Relaxed point defects in HfOs2Ta2W12Nb2 (C2/m)

Each is one defect in a periodic cell, named by the atoms that it adds and removes. Nearby atoms may have rearranged, and its site needn't be the most stable one. Unless it was free, the lattice is the bulk crystal's, which may come from another functional.

One Hf vacancy (Hf7Nb16Os16Ta16W96), relaxed in r2SCAN:
151
Lattice="0.3337 -6.3792 -6.3774 -0.3337 -6.3792 6.3774 -30.4715 -1.5948 -0.0017" pbc="T T T"
W -23.74 -7.975 -6.031
W -20.514 -7.975 -5.858
W -14.157 -7.974 -5.526
W -10.952 -7.973 -5.358
W -4.62 -7.971 -5.04
Os -28.536 -6.369 -4.688
W -25.341 -6.382 -4.532
W -22.182 -6.38 -4.364
W -19.024 -9.569 -4.183
W -19.024 -6.38 -4.183
W -15.808 -9.569 -4.014
W -15.808 -6.379 -4.013
W -12.64 -6.379 -3.863
W -9.471 -9.568 -3.68
W -9.472 -6.378 -3.68
W -6.245 -9.568 -3.511
W -6.245 -6.379 -3.511
Ta -3.051 -6.38 -3.363
Hf 0.173 -6.379 -3.3
Hf 0.167 -3.19 -3.189
Ta -27.085 -7.973 -3.029
Ta -27.09 -4.783 -3.022
W -23.892 -7.975 -2.869
W -23.893 -4.786 -2.868
W -20.666 -7.975 -2.699
W -20.667 -4.786 -2.699
W -17.498 -11.164 -2.516
W -17.498 -7.974 -2.516
W -17.498 -4.785 -2.516
W -14.33 -7.974 -2.365
W -14.33 -4.784 -2.365
W -11.113 -7.973 -2.196
W -11.113 -4.784 -2.196
W -7.955 -11.162 -2.014
W -7.953 -7.973 -2.014
W -7.953 -4.784 -2.014
W -4.788 -7.975 -1.849
W -4.788 -4.785 -1.849
Os -1.56 -7.969 -1.673
Os -1.56 -4.791 -1.674
Os -28.75 -9.562 -1.506
Os -28.75 -6.384 -1.506
Os -28.707 -3.197 -1.518
W -25.525 -9.568 -1.343
W -25.525 -6.379 -1.343
W -25.518 -3.186 -1.339
Nb -22.356 -9.57 -1.174
Nb -22.355 -6.381 -1.174
Nb -22.354 -3.191 -1.174
W -19.186 -9.569 -1.021
W -19.186 -6.379 -1.021
W -19.186 -3.19 -1.021
W -15.98 -9.569 -0.854
W -15.98 -6.379 -0.853
W -15.98 -3.19 -0.854
Nb -12.805 -9.569 -0.672
Nb -12.805 -6.379 -0.672
Nb -12.805 -3.189 -0.672
W -9.625 -9.567 -0.521
W -9.625 -6.378 -0.521
W -9.625 -3.188 -0.521
W -6.407 -9.568 -0.349
W -6.407 -6.378 -0.349
W -6.407 -3.188 -0.349
Ta -3.15 -12.76 -0.162
Ta -3.216 -9.577 -0.166
Ta -3.221 -6.38 -0.165
Ta -3.216 -3.184 -0.166
Hf 0 -9.681 0
Hf 0 -6.379 0
Hf 0 -3.077 0
Ta -27.255 -11.169 0.164
Ta -27.251 -7.973 0.164
Ta -27.255 -4.776 0.164
Ta -27.322 -1.593 0.16
W -24.065 -11.165 0.348
W -24.065 -7.975 0.347
W -24.065 -4.785 0.348
W -20.847 -11.165 0.519
W -20.847 -7.975 0.52
W -20.847 -4.786 0.519
Nb -17.667 -11.164 0.67
Nb -17.667 -7.974 0.67
Nb -17.667 -4.784 0.67
Nb -17.667 -1.595 0.67
W -14.491 -11.163 0.852
W -14.491 -7.974 0.851
W -14.491 -4.784 0.852
W -11.286 -11.163 1.019
W -11.286 -7.974 1.02
W -11.285 -4.784 1.019
Nb -8.118 -11.162 1.173
Nb -8.116 -7.973 1.172
Nb -8.116 -4.784 1.172
Nb -8.117 -1.594 1.173
W -4.954 -11.167 1.338
W -4.946 -7.975 1.341
W -4.946 -4.785 1.341
Os -1.765 -11.156 1.517
Os -1.722 -7.969 1.504
Os -1.722 -4.791 1.504
Os -1.765 -1.605 1.517
Os -28.912 -9.562 1.672
Os -28.912 -6.384 1.672
Os -28.87 -3.197 1.689
W -25.683 -9.568 1.847
W -25.683 -6.379 1.847
W -25.675 -3.187 1.845
W -22.519 -9.569 2.012
W -22.519 -6.38 2.012
W -22.516 -3.191 2.013
W -19.359 -9.57 2.194
W -19.359 -6.38 2.194
W -16.142 -9.569 2.364
W -16.142 -6.379 2.364
W -12.973 -9.569 2.514
W -12.974 -6.379 2.514
W -12.973 -3.189 2.514
W -9.805 -9.567 2.698
W -9.805 -6.378 2.697
W -6.578 -9.568 2.867
W -6.579 -6.379 2.867
Ta -3.382 -9.57 3.021
Ta -3.386 -6.38 3.028
Ta -3.381 -3.191 3.021
Hf -0.167 -3.19 3.189
Hf -0.173 -6.379 3.3
Ta -27.42 -7.973 3.361
Ta -27.424 -4.783 3.355
W -24.226 -7.975 3.509
W -24.227 -4.785 3.509
W -21 -7.975 3.679
W -21 -4.785 3.678
W -17.832 -7.974 3.862
W -14.663 -7.974 4.012
W -14.663 -4.785 4.012
W -11.447 -7.973 4.182
W -11.447 -4.784 4.182
W -8.289 -7.973 4.363
W -5.13 -7.972 4.531
W -5.13 -4.787 4.531
Os -1.935 -7.984 4.686
Os -1.935 -4.777 4.686
Os -29.04 -6.369 4.859
W -25.852 -6.382 5.038
Nb -22.688 -6.38 5.203
W -19.52 -6.38 5.356
W -16.314 -6.379 5.524
Nb -13.139 -6.379 5.706
W -9.957 -6.378 5.856
W -6.732 -6.378 6.029
